Relaxed surfaces of ZnGaInO4 (Imma)

Miller indices refer to the conventional cell with roughly a = 6.2 Å, b = 6.0 Å, c = 8.6 Å. A slab's termination, or an adsorbate's site, needn't be the most stable one. Unless it was free, the lattice is the bulk crystal's, which may come from another functional.

A (110) slab (12 Ga, 12 In, 48 O and 12 Zn atoms), relaxed in r2SCAN:
84
Lattice="8.6397 0 0 0 8.6371 0 0 0 27.2913" pbc="T T F"
Zn 6.15 2.348 8.052
O 1.913 4.104 8.106
O 6.27 8.633 8.1
O 2.49 0.023 8.189
In 2.099 2.062 8.19
O 6.706 4.185 8.197
In 6.488 6.456 8.222
O 8.542 2.193 8.273
O 4.424 6.554 8.285
O 4.324 1.897 8.419
Ga 0.061 4.155 8.512
O 8.509 6.094 8.476
Ga 4.38 8.474 8.483
Zn 3.155 5.262 9.149
Zn 7.627 0.793 9.395
In 2.122 8.433 10.306
O 2.268 1.949 10.357
O 6.283 2.051 10.353
In 6.393 4.228 10.413
O 1.962 6.305 10.393
O 6.601 6.324 10.393
Ga 8.596 6.283 10.437
O 4.296 8.621 10.425
Ga 4.218 2.024 10.46
O 4.268 4.024 10.527
O 8.578 4.248 10.455
O 8.637 8.293 10.557
Zn 1.096 3.005 11.538
Zn 5.397 7.358 11.546
In 6.47 1.933 12.521
O 4.307 2.07 12.459
O 6.277 4.066 12.544
In 2.152 6.237 12.531
O 8.63 6.375 12.472
O 1.979 8.373 12.491
O 2.316 4.109 12.626
Ga 4.291 4.092 12.585
Ga 0.003 8.396 12.593
O 6.647 8.448 12.611
O 8.614 1.788 12.681
O 4.303 6.121 12.692
Zn 3.184 0.815 13.628
Zn 7.504 5.161 13.663
O 4.294 4.188 14.61
O 8.623 8.492 14.6
O 1.957 1.909 14.747
O 6.636 1.867 14.665
Ga 8.611 1.884 14.707
O 2.327 6.165 14.681
Ga 4.323 6.217 14.698
O 8.627 3.906 14.832
In 2.15 4.043 14.77
O 6.299 6.24 14.8
O 4.31 8.238 14.819
In 6.472 8.376 14.761
Zn 1.077 7.255 15.745
Zn 5.416 2.971 15.753
O 4.317 6.32 16.734
O 4.258 1.728 16.836
O 8.588 1.952 16.764
Ga 8.537 3.952 16.832
In 2.074 1.748 16.878
O 1.964 3.925 16.938
O 6.587 4.027 16.934
O 8.616 5.992 16.866
O 2.282 8.289 16.899
Ga 4.277 8.33 16.855
O 6.281 8.308 16.899
In 6.442 6.18 16.985
Zn 3.308 5.183 17.897
Zn 7.474 0.714 18.143
Ga 4.381 1.821 18.779
Ga 0.06 6.139 18.808
O 4.189 8.519 18.815
O 0.004 4.079 18.872
O 4.223 3.783 19.018
O 0.104 8.059 19.006
O 2.386 1.791 19.094
In 6.419 3.914 19.101
O 6.81 5.953 19.102
In 2.168 8.157 19.069
O 6.233 1.872 19.185
Zn 1.83 3.628 19.24
O 1.95 5.98 19.191

A (110) slab (6 Ga, 6 In, 24 O and 6 Zn atoms), relaxed in r2SCAN with the first 14 atoms held:
42
Lattice="6.1082 0 0 -0.0019 6.1082 0 0 0 26.3326" pbc="T T F"
O 3.087 3.082 11.487
O 3.07 0.258 11.58
Ga 1.645 1.645 11.608
In 4.699 1.645 11.608
O 0.22 3.033 11.635
O 0.203 0.209 11.728
Zn 3.177 4.733 12.687
O 1.594 1.6 13.646
O 4.878 1.583 13.739
Ga 0.158 0.158 13.766
In 0.157 3.212 13.766
O 1.543 4.841 13.793
O 4.828 4.823 13.887
Zn 3.245 1.69 14.845
O 6.066 3.257 7.178
In 1.571 4.556 7.245
O 3.272 5.81 7.221
O 6.098 5.939 7.371
O 3.229 3.258 7.528
Ga 4.732 4.561 7.525
Zn 6.106 1.597 8.207
In 3.108 0.141 9.319
O 1.756 4.595 9.448
O 4.528 1.723 9.488
Ga 3.104 3.16 9.457
O 4.554 4.604 9.495
O 1.685 1.714 9.609
Zn 0.132 4.681 10.469
O 0.09 0.075 15.847
Ga 4.737 4.825 15.836
In 1.756 4.84 15.89
O 3.345 3.376 15.967
O 3.367 0.101 16.071
O 0.095 3.444 16.061
Zn 0.151 1.616 17.013
Ga 3.284 3.179 17.879
O 1.86 1.882 18.115
O 4.603 4.679 18.052
In 3.299 0.29 18.24
O 1.945 4.63 18.175
O 4.696 1.939 18.279
Zn 0.192 3.853 18.309

A (001) slab (12 Ga, 12 In, 48 O and 12 Zn atoms), relaxed in r2SCAN with the first 30 atoms held:
84
Lattice="8.6371 0 0 0.2231 8.6342 0 0 0 27.2995" pbc="T T F"
Zn 1.163 3.238 11.49
Zn 5.593 7.555 11.49
O 6.507 2.186 12.379
O 4.457 4.29 12.379
O 2.3 6.503 12.379
O 0.25 8.607 12.379
In 2.159 0 12.55
In 4.374 2.159 12.55
In 6.589 4.317 12.55
In 0.167 6.476 12.55
O 4.292 0.027 12.721
O 2.242 2.131 12.721
O 8.722 4.344 12.721
O 6.672 6.448 12.721
Zn 7.585 1.079 13.61
Zn 3.378 5.396 13.61
Ga 4.319 0 14.71
O 2.283 0.121 14.705
O 4.251 2.038 14.705
Ga 2.215 2.159 14.71
O 0.18 2.279 14.714
O 2.147 4.196 14.714
Ga 0.112 4.317 14.71
O 6.713 4.438 14.705
O 8.681 6.355 14.705
Ga 6.645 6.476 14.71
O 4.61 6.596 14.714
O 6.577 8.514 14.714
Zn 5.482 3.238 15.81
Zn 1.275 7.555 15.81
Zn 1.275 7.555 8.045
O 2.082 2.118 8.058
O 0.245 4.357 8.058
O 6.689 6.608 8.058
O 4.498 8.502 8.058
In 6.321 0.048 8.268
O 8.473 0.169 8.267
In 8.648 2.317 8.268
In 2.315 4.159 8.268
O 2.491 6.307 8.267
In 4.643 6.427 8.268
O 6.592 2.099 8.425
O 4.372 4.377 8.425
Zn 3.275 1.087 9.202
Zn 7.688 5.388 9.202
O 0.337 6.64 10.326
O 2.213 8.469 10.326
O 6.602 0.114 10.42
Ga 8.578 0.06 10.448
O 8.576 2.038 10.421
Ga 6.513 2.18 10.361
O 4.487 2.269 10.393
O 6.477 4.207 10.393
Ga 4.451 4.296 10.361
O 2.388 4.438 10.421
Ga 2.385 6.416 10.448
O 4.362 6.361 10.42
O 6.631 6.491 16.744
O 4.556 8.619 16.744
In 8.68 2.147 16.841
O 2.182 2.191 16.755
O 0.144 4.285 16.755
In 2.284 4.329 16.841
In 4.505 6.493 16.915
In 6.682 8.616 16.915
O 8.608 0.036 16.966
O 6.568 2.128 16.967
O 4.396 4.347 16.967
O 2.356 6.44 16.966
Zn 3.274 1.072 18.084
Zn 7.689 5.404 18.084
Ga 6.418 2.203 18.908
Ga 4.546 4.272 18.908
Ga 2.285 6.593 18.908
Ga 0.265 8.517 18.908
O 6.792 0.306 19.034
O 4.172 6.17 19.034
O 8.56 2.03 19.111
O 4.503 2.354 19.075
O 6.46 4.122 19.075
O 2.404 4.445 19.111
O 0.366 6.599 19.075
O 2.183 8.51 19.075
Zn 1.163 3.238 19.489

A (211) slab (8 Ga, 8 In, 32 O and 8 Zn atoms), relaxed in r2SCAN with the first 22 atoms held:
56
Lattice="6.1082 0 0 -2.9725 10.0572 0 0 0 24.7513" pbc="T T F"
In 1.646 4.052 10.516
Ga 0.16 9.081 10.516
In 3.214 9.081 10.516
Zn -1.374 5.889 10.838
O 1.602 7.732 11.024
O -1.266 7.839 11.136
O 3.032 2.592 11.24
O 0.209 2.648 11.317
Ga 1.645 1.294 11.827
O 0.108 9.996 12.337
O -2.715 10.052 12.414
O 1.583 4.805 12.518
O -1.285 4.913 12.63
Zn 1.691 6.755 12.816
Ga 0.158 3.564 13.138
In 3.212 3.564 13.138
In -1.329 8.592 13.138
Zn 4.732 0.373 13.46
O 1.6 2.215 13.646
O 4.841 2.323 13.758
O 0.058 7.132 13.862
O 3.343 7.189 13.939
O 3.146 0.627 6.934
O -1.548 5.654 7.186
O 1.713 5.739 7.541
In 1.493 9.511 7.771
In 0.051 4.471 7.854
Zn -1.455 7.356 7.989
Ga 3.215 4.624 8.059
Zn 2.325 1.421 8.421
O 1.758 3.249 8.435
O 4.548 3.281 8.513
O 2.973 8.206 8.456
O 0.186 8.078 8.702
Ga 1.58 6.76 9.229
O 4.56 0.258 9.771
O 0.222 5.46 9.787
O 3.082 5.541 9.793
O 1.731 0.352 9.984
Zn 4.708 2.241 10.241
Ga -1.367 5.905 14.483
O 0.059 4.494 14.918
O 3.417 4.485 15.087
O 1.819 9.42 15.097
O -1.298 9.357 15.199
Zn 1.863 1.222 15.59
Zn 1.704 5.196 15.605
In 4.837 3.067 15.825
In 0.295 8.081 15.815
Ga 3.315 7.995 16.105
O -1.346 6.792 16.201
O 1.822 6.843 16.404
O 3.593 1.535 16.524
O 0.24 1.825 16.469
Ga 5.136 0.424 16.676
O 2.894 9.102 17.525

A (121) slab (16 Ga, 16 In, 64 O and 16 Zn atoms), relaxed in r2SCAN:
112
Lattice="10.6258 0 0 3.4239 11.7269 0 0 0 24.6812" pbc="T T F"
In 4.108 8.253 7.268
O 1.921 4.104 7.573
O 3.168 9.992 7.654
O 2.43 7.289 7.788
O 1.835 0.853 7.862
O 6.659 4.014 7.921
O 7.708 7.243 7.914
O 8.254 10.069 7.931
O 5.734 1.316 7.959
In 3.942 0.248 8.425
Zn 7.473 0.773 8.445
Ga 1.808 2.589 8.471
In 6.185 5.94 8.514
Zn 9.455 6.687 8.458
Ga 12.374 9.009 8.537
Zn 2.582 5.452 8.686
Ga 7.066 8.859 8.747
Ga 5.27 2.994 8.767
Zn 4.285 11.207 8.787
O 5.332 7.907 8.877
O 10.676 8.12 8.932
O 8.823 1.944 8.976
O 11.482 10.691 9.082
O 3.583 2.244 9.235
O 9.766 5.008 9.199
O 4.498 4.885 9.28
O 6.096 10.475 9.405
In 8.065 3.812 9.528
In 9.574 9.895 9.614
O 0.995 2.808 10.256
O 13.128 8.784 10.312
O 6.983 5.567 10.449
O 12.261 5.713 10.417
O 8.5 11.546 10.436
O 6.164 2.906 10.488
O 7.881 8.72 10.477
O 13.926 11.42 10.467
In 9.805 1.674 10.792
Zn 4.382 8.128 10.779
Ga 10.673 4.63 10.851
In 11.408 7.605 10.957
Zn 2.824 2.221 11.072
Ga 12.274 10.525 11.051
Ga 5.417 4.615 11.158
Ga 7.021 10.506 11.165
Zn 6.117 1.15 11.511
O 9.108 3.589 11.455
Zn 7.946 6.95 11.472
O 10.656 9.53 11.481
O 8.068 0.5 11.681
O 9.843 6.399 11.723
O 4.578 6.413 11.786
O 5.381 9.462 11.792
O 2.76 0.477 11.932
O 3.773 3.709 11.853
In 2.7 5.479 12.288
In 4.325 11.229 12.393
O 11.467 4.505 12.749
O 10.454 1.273 12.828
O 12.27 7.246 12.889
O 13.073 10.295 12.895
O 6.159 4.481 13
O 7.807 10.309 12.958
O 5.118 1.393 13.227
Zn 8.11 3.831 13.17
O 6.995 7.178 13.2
Zn 9.704 9.758 13.209
Ga 8.81 0.366 13.523
Ga 10.629 6.202 13.516
Zn 11.403 2.76 13.609
Ga 5.377 6.183 13.63
In 6.242 9.103 13.724
Ga 3.554 0.352 13.83
In 4.421 3.308 13.889
Zn 2.643 8.58 13.902
O 8.062 2.076 14.193
O 9.15 5.163 14.245
O 3.725 5.288 14.215
O 9.77 7.988 14.205
O 10.667 11.141 14.232
O 5.389 10.995 14.265
O 2.606 2.173 14.425
O 4.523 7.925 14.37
In 8.077 6.813 15.067
In 6.162 1.17 15.153
O 11.555 6.234 15.276
O 9.728 0.097 15.401
O 10.644 2.738 15.446
O 7.885 11.701 15.482
O 6.168 6.017 15.599
O 5.404 3.038 15.705
O 6.974 8.588 15.749
O 12.319 8.801 15.804
Ga 8.957 1.987 15.914
Zn 2.74 5.501 15.894
Ga 10.584 7.85 15.934
Zn 4.443 11.256 15.995
Ga 5.276 7.699 16.144
Ga 1.793 2.393 16.21
Zn 6.754 4.209 16.236
Zn 8.196 10.021 16.223
In 11.466 10.769 16.168
In 10.285 4.734 16.256
O 8.492 3.666 16.722
O 7.568 0.967 16.76
O 1.766 4.129 16.82
O 9.396 6.639 16.75
O 9.943 9.465 16.767
O 4.595 9.419 16.894
O 3.857 6.716 17.027
O 1.679 0.878 17.108
In 2.917 8.455 17.413

A (001) slab (12 Ga, 12 In, 48 O and 12 Zn atoms), relaxed in r2SCAN:
84
Lattice="6.0279 0 0 0 12.3714 0 0 0 27.3085" pbc="T T F"
O 4.521 4.926 7.138
O 4.521 7.461 7.143
O 1.507 4.935 7.223
O 1.507 7.452 7.232
Ga 3.038 6.193 7.294
Ga 6.004 6.193 7.294
Zn 4.521 3.643 8.5
Zn 4.521 8.735 8.512
O 0.066 12.369 9.148
O 2.948 12.369 9.148
In 1.507 1.473 9.328
In 1.507 4.637 9.315
O 0.01 6.187 9.309
O 3.004 6.187 9.309
In 1.507 7.735 9.327
In 1.507 10.897 9.341
O 0.056 3.054 9.471
O 2.958 3.054 9.471
O 0.056 9.316 9.487
O 2.958 9.316 9.487
Zn 4.521 0.005 10.293
Zn 4.521 6.183 10.534
O 1.507 1.716 11.481
O 4.521 1.719 11.495
Ga 0.01 3.063 11.499
Ga 3.003 3.063 11.499
O 1.507 4.438 11.479
O 4.521 4.421 11.496
O 1.507 7.934 11.495
O 4.521 7.949 11.502
Ga 0.012 9.308 11.514
Ga 3.002 9.308 11.514
O 1.507 10.654 11.498
O 4.521 10.651 11.5
Zn 1.507 0.007 12.588
Zn 1.507 6.178 12.563
O 3.046 3.085 13.487
O 5.996 3.085 13.487
O 3.056 9.286 13.513
O 5.986 9.286 13.513
In 4.521 10.844 13.647
In 4.521 1.546 13.654
In 4.521 4.62 13.661
In 4.521 7.732 13.654
O 3.046 0.008 13.821
O 5.996 0.008 13.821
O 3.056 6.178 13.795
O 5.986 6.178 13.795
Zn 1.507 3.086 14.721
Zn 1.507 9.286 14.746
Ga 0.01 0.03 15.809
Ga 3.003 0.03 15.809
O 1.507 1.377 15.827
O 4.521 1.374 15.814
O 1.507 4.81 15.811
O 4.521 4.813 15.808
Ga 0.012 6.156 15.795
Ga 3.002 6.156 15.795
O 1.507 7.53 15.813
O 4.521 7.516 15.807
O 1.507 11.026 15.83
O 4.521 11.043 15.812
Zn 4.521 9.281 16.774
Zn 4.521 3.088 17.015
O 0.056 0.038 17.837
O 2.958 0.038 17.837
O 0.056 6.148 17.821
O 2.958 6.148 17.821
In 1.507 1.62 17.98
In 1.507 4.567 17.967
In 1.507 7.729 17.981
O 0.01 9.277 17.999
O 3.004 9.277 17.999
In 1.507 10.828 17.994
O 0.066 3.095 18.161
O 2.948 3.095 18.161
Zn 4.521 6.729 18.796
Zn 4.521 11.821 18.809
Ga 3.038 9.271 20.015
Ga 6.004 9.271 20.015
O 1.507 8.013 20.076
O 1.507 10.529 20.085
O 4.521 8.003 20.165
O 4.521 10.538 20.17
